Relaxed structures from a DFT study of an adlayer of CuCp on Al-terminated θ-CuAl2(001)

They can include metastable forms and reference structures, such as a clean host or a free molecule. Learned potentials proposed many of the starting structures, and made any amorphous part.

A slab (Al80C45Cu39H45), relaxed in rev-vdW-DF2 with the first 60 atoms held:
209
Lattice="13.5152 0 0 0 13.5152 0 0 0 27.5" pbc="T T F"
Al 2.275 0.068 6
Al 5.474 0.428 6
Al 13.447 2.275 6
Al 3.131 2.635 6
Al 7.681 2.771 6
Al 10.88 3.131 6
Al 5.338 4.978 6
Al 8.537 5.338 6
Al 13.087 5.474 6
Al 2.771 5.834 6
Al 10.744 7.681 6
Al 0.428 8.041 6
Al 4.978 8.177 6
Al 8.177 8.537 6
Al 2.635 10.384 6
Al 5.834 10.744 6
Al 10.384 10.88 6
Al 0.068 11.24 6
Al 8.041 13.087 6
Al 11.24 13.447 6
Cu 0 0 7.218
Cu 9.461 1.352 7.218
Cu 5.406 2.703 7.218
Cu 1.352 4.055 7.218
Cu 10.812 5.406 7.218
Cu 6.758 6.758 7.218
Cu 2.703 8.109 7.218
Cu 12.164 9.461 7.218
Cu 8.109 10.812 7.218
Cu 4.055 12.164 7.218
Al 3.987 0.924 8.435
Al 7.186 1.284 8.435
Al 11.736 1.419 8.435
Al 1.419 1.779 8.435
Al 9.393 3.627 8.435
Al 12.591 3.987 8.435
Al 3.627 4.122 8.435
Al 6.826 4.482 8.435
Al 1.284 6.33 8.435
Al 4.482 6.69 8.435
Al 9.033 6.826 8.435
Al 12.232 7.186 8.435
Al 6.69 9.033 8.435
Al 9.889 9.393 8.435
Al 0.924 9.529 8.435
Al 4.122 9.889 8.435
Al 12.096 11.736 8.435
Al 1.779 12.096 8.435
Al 6.33 12.232 8.435
Al 9.529 12.591 8.435
Cu 0 0 9.653
Cu 9.461 1.352 9.653
Cu 5.406 2.703 9.653
Cu 1.352 4.055 9.653
Cu 10.812 5.406 9.653
Cu 6.758 6.758 9.653
Cu 2.703 8.109 9.653
Cu 12.164 9.461 9.653
Cu 8.109 10.812 9.653
Cu 4.055 12.164 9.653
Al 2.264 0.109 10.824
Al 5.479 0.42 10.843
Al 13.41 2.295 10.807
Al 3.122 2.625 10.794
Al 7.691 2.82 10.842
Al 10.89 3.124 10.841
Al 2.852 5.836 10.823
Al 10.725 7.666 10.777
Al 0.421 7.998 10.848
Al 4.991 8.201 10.774
Al 8.184 8.509 10.835
Al 5.818 10.738 10.815
Al 10.369 10.904 10.8
Al 0.087 11.23 10.8
Al 8.036 13.08 10.832
Al 5.372 4.969 10.931
Al 8.531 5.347 10.851
Al 13.056 5.477 10.932
Al 2.652 10.399 10.858
Al 11.192 13.48 10.89
Cu 10.788 5.368 12.044
Cu 8.088 10.773 12.044
Cu 9.447 1.374 12.126
Cu 5.425 2.684 12.102
Cu 1.328 4.084 12.092
Cu 6.745 6.753 12.12
Cu 2.701 8.186 12.11
Cu 12.139 9.432 12.086
Cu 4.06 12.167 12.114
Cu 13.417 13.512 12.064
Al 3.791 1.14 13.087
Al 7.155 1.196 13.074
Al 3.636 4.147 13.054
Al 1.353 6.373 13.063
Al 6.568 9.138 13.148
Al 9.826 9.292 13.141
Al 0.897 9.638 13.089
Al 11.884 11.742 13.07
Al 1.743 12.111 13.104
Al 1.063 1.798 13.249
Al 9.382 3.647 13.165
Al 12.504 3.992 13.298
Al 9.078 6.638 13.287
Al 4.58 7.218 13.298
Al 11.814 7.253 13.26
Al 6.259 12.103 13.307
Al 9.343 12.639 13.258
Al 11.626 1.43 13.392
Al 6.779 4.437 13.381
Al 3.906 10.004 13.487
Cu 1.429 3.835 14.511
Cu 6.996 6.906 14.535
Cu 12.244 9.597 14.515
Cu 8.127 10.777 14.473
Cu 3.854 12.676 14.459
Cu 0.022 13.274 14.457
C 4.251 4.868 14.856
C 12.729 6.512 14.891
C 0.734 6.661 15.012
C 12.503 5.019 15.145
C 4.254 6.391 15.131
Cu 7.6 13.254 15.089
Cu 2.464 1.479 15.24
C 5.695 4.431 15.16
Cu 8.702 5.015 15.195
H 1.079 7.662 15.305
H 10.108 0.979 15.383
C 11.191 0.927 15.518
H 5.804 3.409 15.549
H 11.5 4.766 15.507
H 3.311 6.812 15.501
H 3.579 4.366 15.582
H 8.368 2.094 15.731
H 12.276 7.081 15.735
H 2.843 9.175 15.731
C 3.539 10.018 15.668
H 10.004 9.986 15.73
H 11.335 12.213 15.666
C 11.834 13.168 15.792
C 1.132 5.565 15.914
H 5.566 9.072 15.943
H 5.8 1.421 16.042
C 0.118 4.628 16.017
C 5.417 6.604 16.032
C 3.123 11.378 16.011
C 6.226 5.481 16.057
C 4.926 9.935 16.054
H 2.099 11.727 16.107
C 11.958 1.91 16.234
H 8.228 8.063 16.163
C 9.022 10.175 16.183
H 11.725 2.965 16.275
C 8.024 1.3 16.4
H 2.032 5.556 16.526
C 5.369 11.175 16.479
C 4.259 12.076 16.476
C 13.013 13.416 16.542
C 8.234 9.045 16.64
C 12.323 9.748 16.562
H 0.983 10.356 16.555
H 11.846 10.731 16.642
C 6.616 1.088 16.682
H 9.963 3.439 16.703
H 0.129 3.819 16.745
H 10.632 6.1 16.712
H 5.516 7.426 16.74
C 13.069 1.316 16.798
H 6.988 5.31 16.826
H 6.375 11.423 16.809
H 4.143 1.593 16.865
C 0.234 9.639 16.862
H 4.261 13.059 16.929
H 0.106 12.661 17.039
C 9.349 4.256 17.072
C 3.112 1.755 17.199
C 9.747 5.646 17.151
C 8.922 11.181 17.231
H 9.45 12.13 17.244
C 11.702 8.649 17.289
H 0.339 1.805 17.368
H 3.251 4.005 17.416
H 10.631 8.477 17.356
C 8.734 0.929 17.6
C 0.446 8.521 17.647
H 9.809 1.002 17.749
C 2.81 3.071 17.757
C 12.692 7.909 17.912
C 7.659 9.378 17.855
C 6.507 0.589 17.991
H 1.409 8.169 18.017
C 2.496 0.807 18.125
C 8.337 4.059 18.066
H 2.539 13.237 18.063
C 8.981 6.249 18.178
C 8.092 10.69 18.223
H 7.826 3.123 18.272
H 5.584 0.328 18.506
C 7.808 0.507 18.547
H 12.532 7.016 18.516
H 9.057 7.285 18.495
H 7 8.745 18.451
C 8.133 5.275 18.736
C 2.016 2.918 18.875
C 1.825 1.513 19.103
H 7.798 11.217 19.128
H 1.629 3.72 19.503
H 7.418 5.438 19.541
H 8.045 0.158 19.55
H 1.235 1.079 19.91

A slab (Al80C45Cu39H45), relaxed in rev-vdW-DF2 with the first 60 atoms held:
209
Lattice="13.5152 0 0 0 13.5152 0 0 0 27.5" pbc="T T F"
Al 2.275 0.068 6
Al 5.474 0.428 6
Al 13.447 2.275 6
Al 3.131 2.635 6
Al 7.681 2.771 6
Al 10.88 3.131 6
Al 5.338 4.978 6
Al 8.537 5.338 6
Al 13.087 5.474 6
Al 2.771 5.834 6
Al 10.744 7.681 6
Al 0.428 8.041 6
Al 4.978 8.177 6
Al 8.177 8.537 6
Al 2.635 10.384 6
Al 5.834 10.744 6
Al 10.384 10.88 6
Al 0.068 11.24 6
Al 8.041 13.087 6
Al 11.24 13.447 6
Cu 0 0 7.218
Cu 9.461 1.352 7.218
Cu 5.406 2.703 7.218
Cu 1.352 4.055 7.218
Cu 10.812 5.406 7.218
Cu 6.758 6.758 7.218
Cu 2.703 8.109 7.218
Cu 12.164 9.461 7.218
Cu 8.109 10.812 7.218
Cu 4.055 12.164 7.218
Al 3.987 0.924 8.435
Al 7.186 1.284 8.435
Al 11.736 1.419 8.435
Al 1.419 1.779 8.435
Al 9.393 3.627 8.435
Al 12.591 3.987 8.435
Al 3.627 4.122 8.435
Al 6.826 4.482 8.435
Al 1.284 6.33 8.435
Al 4.482 6.69 8.435
Al 9.033 6.826 8.435
Al 12.232 7.186 8.435
Al 6.69 9.033 8.435
Al 9.889 9.393 8.435
Al 0.924 9.529 8.435
Al 4.122 9.889 8.435
Al 12.096 11.736 8.435
Al 1.779 12.096 8.435
Al 6.33 12.232 8.435
Al 9.529 12.591 8.435
Cu 0 0 9.653
Cu 9.461 1.352 9.653
Cu 5.406 2.703 9.653
Cu 1.352 4.055 9.653
Cu 10.812 5.406 9.653
Cu 6.758 6.758 9.653
Cu 2.703 8.109 9.653
Cu 12.164 9.461 9.653
Cu 8.109 10.812 9.653
Cu 4.055 12.164 9.653
Al 7.714 2.844 10.749
Al 2.304 0.06 10.813
Al 13.391 2.307 10.802
Al 3.148 2.615 10.79
Al 5.305 5.004 10.834
Al 8.555 5.378 10.835
Al 13.068 5.474 10.835
Al 10.743 7.684 10.803
Al 0.412 7.983 10.825
Al 4.988 8.163 10.827
Al 8.22 8.517 10.805
Al 2.573 10.418 10.801
Al 5.855 10.713 10.824
Al 11.24 13.391 10.761
Al 5.486 0.407 10.854
Al 10.886 3.173 10.914
Al 2.773 5.86 10.906
Al 10.381 10.85 10.855
Al 0.056 11.26 10.894
Al 8.05 13.079 10.852
Cu 0.082 0.003 12.058
Cu 9.495 1.469 12.114
Cu 5.419 2.676 12.084
Cu 1.336 4.169 12.138
Cu 10.806 5.406 12.066
Cu 6.742 6.755 12.11
Cu 2.716 8.111 12.063
Cu 12.155 9.507 12.124
Cu 8.182 10.8 12.15
Cu 4.064 12.2 12.132
Al 1.586 1.807 12.93
Al 7.218 1.348 13.03
Al 11.797 1.337 13.004
Al 6.985 4.399 12.964
Al 0.988 9.536 13.013
Al 4.199 9.941 12.974
Al 9.765 12.628 13.027
Al 3.739 4.128 13.061
Al 11.918 7.216 13.223
Al 6.94 8.962 13.214
Al 6.355 12.137 13.175
Al 8.964 6.659 13.302
Al 4.685 7.307 13.449
Al 12.321 11.794 13.417
Al 4.366 0.856 13.454
Al 9.625 3.743 13.525
Al 12.753 4.649 13.486
Al 1.388 6.479 13.474
Al 2.034 12.714 13.463
Al 9.948 10.008 13.747
Cu 9.236 1.118 14.53
Cu 1.552 3.7 14.503
Cu 12.268 9.194 14.527
C 12.22 1.921 14.879
C 1.51 10.197 14.883
Cu 6.686 0.143 15.018
C 12.193 3.454 15.006
C 4.132 4.806 14.958
C 3.961 6.334 15.044
Cu 10.184 7.895 15.046
Cu 5.337 9.354 15.028
C 1.311 11.714 15.03
H 13.202 1.481 15.09
Cu 7.95 4.992 15.053
H 2.529 9.838 15.076
Cu 2.506 1.312 15.155
H 5.142 4.444 15.204
H 8.204 10.805 15.239
C 13.297 11.806 15.25
C 10.714 3.721 15.319
C 2.439 6.487 15.269
Cu 12.514 6.723 15.502
H 12.938 12.721 15.74
C 11.132 1.466 15.793
H 10.51 4.681 15.811
H 2.167 7.42 15.782
C 0.487 9.628 15.792
C 9.05 10.349 15.769
H 12.788 3.745 15.901
C 3.059 4.288 15.86
C 2.075 5.259 16.02
H 4.464 6.697 15.965
C 13.003 10.564 16.013
H 1.815 12.016 15.972
C 10.287 2.525 16.065
H 8.073 8.352 16.186
H 11.135 0.499 16.299
H 7.548 2.733 16.299
H 6.482 6.573 16.261
H 0.578 8.678 16.32
H 5.002 1.983 16.414
C 8.902 9.028 16.404
H 4.012 11.165 16.411
H 0.534 0.394 16.534
C 7.213 1.726 16.531
H 3.152 3.399 16.493
H 10.133 12.164 16.498
C 5.851 1.335 16.594
H 1.237 5.189 16.723
C 6.981 5.733 16.748
H 12.194 10.462 16.736
C 9.832 11.134 16.681
H 9.511 2.564 16.826
C 4.375 10.202 16.766
C 8.016 0.599 16.91
C 1.3 1.054 16.928
H 9.105 6.48 16.855
H 6.612 10.507 16.894
C 5.756 9.849 17.008
C 5.808 13.478 17.004
H 9.079 0.585 17.119
C 8.381 5.717 17.126
H 3.007 13.134 17.123
H 4.926 12.887 17.209
C 7.143 13.036 17.194
C 2.634 0.63 17.265
H 10.9 6.647 17.364
H 2.488 9.18 17.412
C 3.575 9.195 17.384
C 11.977 6.496 17.468
H 0.102 2.808 17.638
H 5.255 4.562 17.58
C 6.322 4.781 17.585
C 9.599 9.067 17.62
H 7.459 12.069 17.57
C 1.031 2.247 17.664
C 5.755 8.634 17.757
C 10.171 10.358 17.781
H 11.999 4.276 17.872
C 12.474 5.245 18.015
C 12.815 7.541 18.046
C 4.422 8.248 17.983
H 12.634 8.608 17.951
C 8.544 4.758 18.149
H 6.639 8.11 18.109
C 3.14 1.565 18.212
H 9.662 8.256 18.345
C 2.158 2.542 18.446
C 7.276 4.203 18.434
H 4.102 7.354 18.516
H 9.482 4.52 18.649
H 10.783 10.672 18.627
H 4.117 1.521 18.69
C 0.053 5.524 18.816
C 0.277 6.94 18.821
H 2.28 3.405 19.098
H 7.077 3.432 19.178
H 0.637 4.795 19.374
H 1.068 7.453 19.368

A slab (Al80C45Cu39H45), relaxed in rev-vdW-DF2 with the first 60 atoms held:
209
Lattice="13.5152 0 0 0 13.5152 0 0 0 27.5" pbc="T T F"
Al 2.275 0.068 6
Al 5.474 0.428 6
Al 13.447 2.275 6
Al 3.131 2.635 6
Al 7.681 2.771 6
Al 10.88 3.131 6
Al 5.338 4.978 6
Al 8.537 5.338 6
Al 13.087 5.474 6
Al 2.771 5.834 6
Al 10.744 7.681 6
Al 0.428 8.041 6
Al 4.978 8.177 6
Al 8.177 8.537 6
Al 2.635 10.384 6
Al 5.834 10.744 6
Al 10.384 10.88 6
Al 0.068 11.24 6
Al 8.041 13.087 6
Al 11.24 13.447 6
Cu 0 0 7.218
Cu 9.461 1.352 7.218
Cu 5.406 2.703 7.218
Cu 1.352 4.055 7.218
Cu 10.812 5.406 7.218
Cu 6.758 6.758 7.218
Cu 2.703 8.109 7.218
Cu 12.164 9.461 7.218
Cu 8.109 10.812 7.218
Cu 4.055 12.164 7.218
Al 3.987 0.924 8.435
Al 7.186 1.284 8.435
Al 11.736 1.419 8.435
Al 1.419 1.779 8.435
Al 9.393 3.627 8.435
Al 12.591 3.987 8.435
Al 3.627 4.122 8.435
Al 6.826 4.482 8.435
Al 1.284 6.33 8.435
Al 4.482 6.69 8.435
Al 9.033 6.826 8.435
Al 12.232 7.186 8.435
Al 6.69 9.033 8.435
Al 9.889 9.393 8.435
Al 0.924 9.529 8.435
Al 4.122 9.889 8.435
Al 12.096 11.736 8.435
Al 1.779 12.096 8.435
Al 6.33 12.232 8.435
Al 9.529 12.591 8.435
Cu 0 0 9.653
Cu 9.461 1.352 9.653
Cu 5.406 2.703 9.653
Cu 1.352 4.055 9.653
Cu 10.812 5.406 9.653
Cu 6.758 6.758 9.653
Cu 2.703 8.109 9.653
Cu 12.164 9.461 9.653
Cu 8.109 10.812 9.653
Cu 4.055 12.164 9.653
Al 2.292 0.054 10.82
Al 5.516 0.4 10.839
Al 13.373 2.306 10.785
Al 3.14 2.612 10.806
Al 7.716 2.834 10.761
Al 5.306 5.009 10.832
Al 8.553 5.374 10.834
Al 13.066 5.474 10.835
Al 10.746 7.68 10.81
Al 0.411 7.984 10.823
Al 4.989 8.174 10.824
Al 8.223 8.514 10.806
Al 2.57 10.42 10.806
Al 5.86 10.723 10.837
Al 11.232 13.388 10.772
Al 10.879 3.173 10.912
Al 2.773 5.863 10.902
Al 10.379 10.848 10.861
Al 0.048 11.253 10.9
Al 8.069 13.075 10.857
Cu 9.492 1.467 12.1
Cu 5.439 2.688 12.084
Cu 1.33 4.166 12.127
Cu 10.803 5.402 12.068
Cu 6.742 6.758 12.11
Cu 2.713 8.117 12.059
Cu 12.144 9.5 12.13
Cu 8.175 10.785 12.14
Cu 4.065 12.207 12.144
Cu 0.041 13.507 12.052
Al 1.475 1.809 12.935
Al 11.768 1.311 13.035
Al 3.737 4.147 13.044
Al 6.991 4.405 12.97
Al 0.974 9.517 13.023
Al 4.195 9.946 12.983
Al 7.213 1.347 13.072
Al 9.695 12.622 13.073
Al 4.128 0.962 13.241
Al 11.931 7.204 13.231
Al 6.918 8.969 13.208
Al 6.37 12.171 13.176
Al 8.958 6.649 13.306
Al 4.674 7.304 13.437
Al 12.279 11.784 13.419
Al 1.979 12.685 13.436
Al 9.629 3.735 13.527
Al 12.744 4.631 13.483
Al 1.384 6.473 13.455
Al 9.921 9.984 13.75
Cu 9.313 1.144 14.516
Cu 1.539 3.716 14.491
Cu 12.245 9.188 14.536
C 12.222 1.915 14.903
C 4.126 4.81 14.945
C 1.484 10.183 14.894
Cu 7.056 0.014 15.046
C 12.194 3.448 15.02
C 3.95 6.337 15.034
Cu 5.315 9.325 15.039
C 1.285 11.702 15.024
Cu 2.454 1.334 15.13
H 13.203 1.477 15.123
Cu 7.958 4.97 15.066
Cu 10.172 7.874 15.055
H 2.503 9.824 15.091
H 5.136 4.448 15.193
C 13.272 11.8 15.248
C 10.713 3.72 15.327
C 2.427 6.484 15.254
H 8.177 10.769 15.254
Cu 12.473 6.726 15.534
H 12.92 12.721 15.734
C 11.129 1.465 15.817
C 3.053 4.287 15.844
H 10.511 4.681 15.816
H 2.148 7.417 15.763
C 0.46 9.625 15.807
C 9.027 10.312 15.778
H 12.788 3.745 15.914
C 2.066 5.255 16.005
H 4.448 6.699 15.959
C 12.977 10.563 16.02
H 1.796 12.019 15.958
H 5.006 1.786 16.141
C 10.28 2.526 16.076
H 8.052 8.314 16.192
H 11.126 0.501 16.33
H 7.506 2.676 16.343
H 6.455 6.518 16.277
H 0.547 8.677 16.34
C 8.88 8.99 16.412
C 5.858 1.191 16.451
C 7.195 1.655 16.542
H 3.153 3.396 16.475
H 3.904 11.05 16.457
H 10.101 12.131 16.509
H 0.553 0.351 16.573
H 1.229 5.184 16.71
H 12.169 10.467 16.743
C 9.809 11.098 16.69
H 9.495 2.567 16.828
C 6.961 5.681 16.76
C 4.309 10.097 16.796
C 1.32 1.029 16.937
H 9.073 6.458 16.886
H 6.534 10.488 16.921
H 4.972 12.695 16.935
C 5.838 13.34 16.857
C 8.007 0.573 17.029
C 5.704 9.796 17.03
C 8.359 5.681 17.146
H 3.077 13.157 17.052
C 2.679 0.64 17.213
C 7.164 12.968 17.223
H 9.049 0.616 17.325
H 10.872 6.609 17.407
C 3.549 9.065 17.419
C 11.95 6.466 17.499
H 2.463 9.012 17.454
H 5.248 4.477 17.57
C 6.311 4.714 17.586
C 9.577 9.029 17.628
H 7.482 12.018 17.638
C 1.054 2.213 17.688
H 0.11 2.752 17.701
C 5.749 8.581 17.779
C 10.149 10.321 17.789
H 11.997 4.245 17.89
C 12.467 5.217 18.028
C 4.432 8.148 18.013
H 12.604 8.581 17.973
C 3.204 1.587 18.139
C 12.794 7.514 18.06
H 6.653 8.086 18.124
C 8.529 4.719 18.165
C 2.206 2.535 18.422
C 7.267 4.146 18.439
H 9.639 8.22 18.355
H 4.147 7.243 18.547
H 4.206 1.573 18.561
H 10.761 10.635 18.634
H 9.467 4.491 18.67
C 0.062 5.499 18.806
C 0.277 6.916 18.812
H 2.333 3.4 19.071
H 7.073 3.368 19.177
H 0.664 4.772 19.347
H 1.077 7.431 19.343

A slab (Al80C45Cu39H45), relaxed in rev-vdW-DF2 with the first 60 atoms held:
209
Lattice="13.5152 0 0 0 13.5152 0 0 0 27.5" pbc="T T F"
Al 2.275 0.068 6
Al 5.474 0.428 6
Al 13.447 2.275 6
Al 3.131 2.635 6
Al 7.681 2.771 6
Al 10.88 3.131 6
Al 5.338 4.978 6
Al 8.537 5.338 6
Al 13.087 5.474 6
Al 2.771 5.834 6
Al 10.744 7.681 6
Al 0.428 8.041 6
Al 4.978 8.177 6
Al 8.177 8.537 6
Al 2.635 10.384 6
Al 5.834 10.744 6
Al 10.384 10.88 6
Al 0.068 11.24 6
Al 8.041 13.087 6
Al 11.24 13.447 6
Cu 0 0 7.218
Cu 9.461 1.352 7.218
Cu 5.406 2.703 7.218
Cu 1.352 4.055 7.218
Cu 10.812 5.406 7.218
Cu 6.758 6.758 7.218
Cu 2.703 8.109 7.218
Cu 12.164 9.461 7.218
Cu 8.109 10.812 7.218
Cu 4.055 12.164 7.218
Al 3.987 0.924 8.435
Al 7.186 1.284 8.435
Al 11.736 1.419 8.435
Al 1.419 1.779 8.435
Al 9.393 3.627 8.435
Al 12.591 3.987 8.435
Al 3.627 4.122 8.435
Al 6.826 4.482 8.435
Al 1.284 6.33 8.435
Al 4.482 6.69 8.435
Al 9.033 6.826 8.435
Al 12.232 7.186 8.435
Al 6.69 9.033 8.435
Al 9.889 9.393 8.435
Al 0.924 9.529 8.435
Al 4.122 9.889 8.435
Al 12.096 11.736 8.435
Al 1.779 12.096 8.435
Al 6.33 12.232 8.435
Al 9.529 12.591 8.435
Cu 0 0 9.653
Cu 9.461 1.352 9.653
Cu 5.406 2.703 9.653
Cu 1.352 4.055 9.653
Cu 10.812 5.406 9.653
Cu 6.758 6.758 9.653
Cu 2.703 8.109 9.653
Cu 12.164 9.461 9.653
Cu 8.109 10.812 9.653
Cu 4.055 12.164 9.653
Al 2.281 0.038 10.831
Al 5.532 0.411 10.817
Al 13.361 2.302 10.787
Al 3.129 2.586 10.795
Al 7.707 2.776 10.811
Al 5.315 5.011 10.843
Al 8.553 5.33 10.832
Al 13.071 5.455 10.818
Al 10.723 7.7 10.81
Al 0.427 7.977 10.782
Al 4.987 8.169 10.821
Al 8.209 8.544 10.842
Al 2.576 10.416 10.799
Al 5.83 10.734 10.84
Al 10.393 10.92 10.776
Al 11.228 13.413 10.783
Al 10.869 3.163 10.928
Al 2.788 5.854 10.903
Al 0.071 11.261 10.886
Al 8.088 13.096 10.865
Cu 9.486 1.403 12.09
Cu 5.444 2.687 12.066
Cu 1.347 4.141 12.113
Cu 10.807 5.419 12.099
Cu 6.784 6.783 12.144
Cu 2.719 8.095 12.066
Cu 12.193 9.518 12.071
Cu 8.098 10.84 12.105
Cu 0.013 13.503 12.051
Cu 4.061 12.222 12.161
Al 1.434 1.798 12.946
Al 3.719 4.118 12.996
Al 7.004 4.486 12.997
Al 12.318 7.156 12.992
Al 0.957 9.473 13.008
Al 4.131 9.956 13.007
Al 11.7 1.159 13.113
Al 9.109 6.905 13.135
Al 6.741 9.077 13.143
Al 6.408 12.39 13.089
Al 4.087 0.99 13.204
Al 9.96 9.669 13.161
Al 7.261 1.683 13.342
Al 9.508 12.546 13.265
Al 12.744 4.483 13.411
Al 4.666 7.242 13.409
Al 12.18 11.745 13.371
Al 1.943 12.665 13.449
Al 9.609 3.654 13.463
Al 1.483 6.416 13.51
Cu 9.36 1.165 14.54
Cu 1.536 3.735 14.491
Cu 12.037 9.051 14.507
C 12.198 1.816 14.948
C 4.143 4.705 14.902
C 1.369 10.129 14.869
C 12.134 3.349 14.961
C 4.036 6.232 15.019
C 1.187 11.65 14.999
Cu 2.439 1.319 15.116
H 5.143 4.287 15.103
Cu 9.661 8.278 15.066
Cu 5.094 9.239 15.109
Cu 7.264 13.481 15.088
H 13.189 1.411 15.185
Cu 7.601 3.584 15.156
Cu 12.932 6.493 15.238
H 2.372 9.768 15.151
C 13.17 11.767 15.196
C 10.657 3.635 15.276
C 2.534 6.436 15.321
H 7.527 10.295 15.492
H 10.467 4.622 15.72
C 0.302 9.574 15.739
H 12.825 12.689 15.683
H 12.75 3.703 15.819
C 3.086 4.202 15.83
H 2.303 7.379 15.839
C 11.11 1.402 15.876
H 4.607 6.564 15.913
H 1.691 11.963 15.938
C 8.2 9.646 16.046
C 12.839 10.529 15.954
C 10.238 2.457 16.085
C 2.154 5.21 16.066
H 7.241 5.698 16.166
H 5.026 1.442 16.288
H 7.046 7.744 16.259
H 0.408 8.627 16.267
H 11.091 0.453 16.418
H 3.184 3.299 16.442
C 7.959 8.303 16.438
H 9.954 10.99 16.354
H 5.025 12.237 16.387
H 0.626 0.179 16.549
C 9.498 10.012 16.495
C 5.857 0.807 16.572
C 5.857 12.897 16.617
H 12.048 10.463 16.698
C 7.264 4.804 16.804
H 1.35 5.154 16.81
H 11.264 6.611 16.845
C 1.345 0.913 16.904
H 9.464 2.494 16.851
C 7.132 1.262 16.994
H 3.217 13.186 17.038
C 4.98 9.439 17.132
H 3.368 11.039 17.075
C 7.146 12.48 17.078
C 2.725 0.627 17.196
H 7.404 2.299 17.174
C 12.257 6.292 17.186
C 9.099 7.841 17.162
C 10.05 8.894 17.196
C 7.939 0.122 17.285
H 5.053 4.564 17.278
C 3.656 10.019 17.321
H 5.88 10.05 17.257
H 7.452 11.467 17.307
H 9.439 4.784 17.476
C 0.992 2.094 17.627
H 0.016 2.572 17.616
H 11.812 4.104 17.578
C 6.087 4.43 17.584
H 8.951 0.136 17.684
C 8.398 4.558 17.691
H 9.18 6.88 17.661
C 4.912 8.117 17.741
H 11 8.855 17.721
C 12.387 4.99 17.832
H 5.744 7.428 17.878
H 13.124 8.272 17.909
C 2.845 9.078 17.935
C 13.073 7.191 18.001
C 3.175 1.629 18.104
C 3.62 7.907 18.194
H 1.797 9.215 18.198
C 2.111 2.51 18.364
H 4.178 1.7 18.52
H 3.254 6.998 18.67
C 6.5 3.929 18.8
C 7.932 4.001 18.866
C 13.272 5.096 18.885
H 2.168 3.4 18.988
C 0.194 6.458 18.982
H 5.85 3.546 19.587
H 0.051 4.29 19.554
H 8.547 3.678 19.706
H 0.886 6.852 19.725
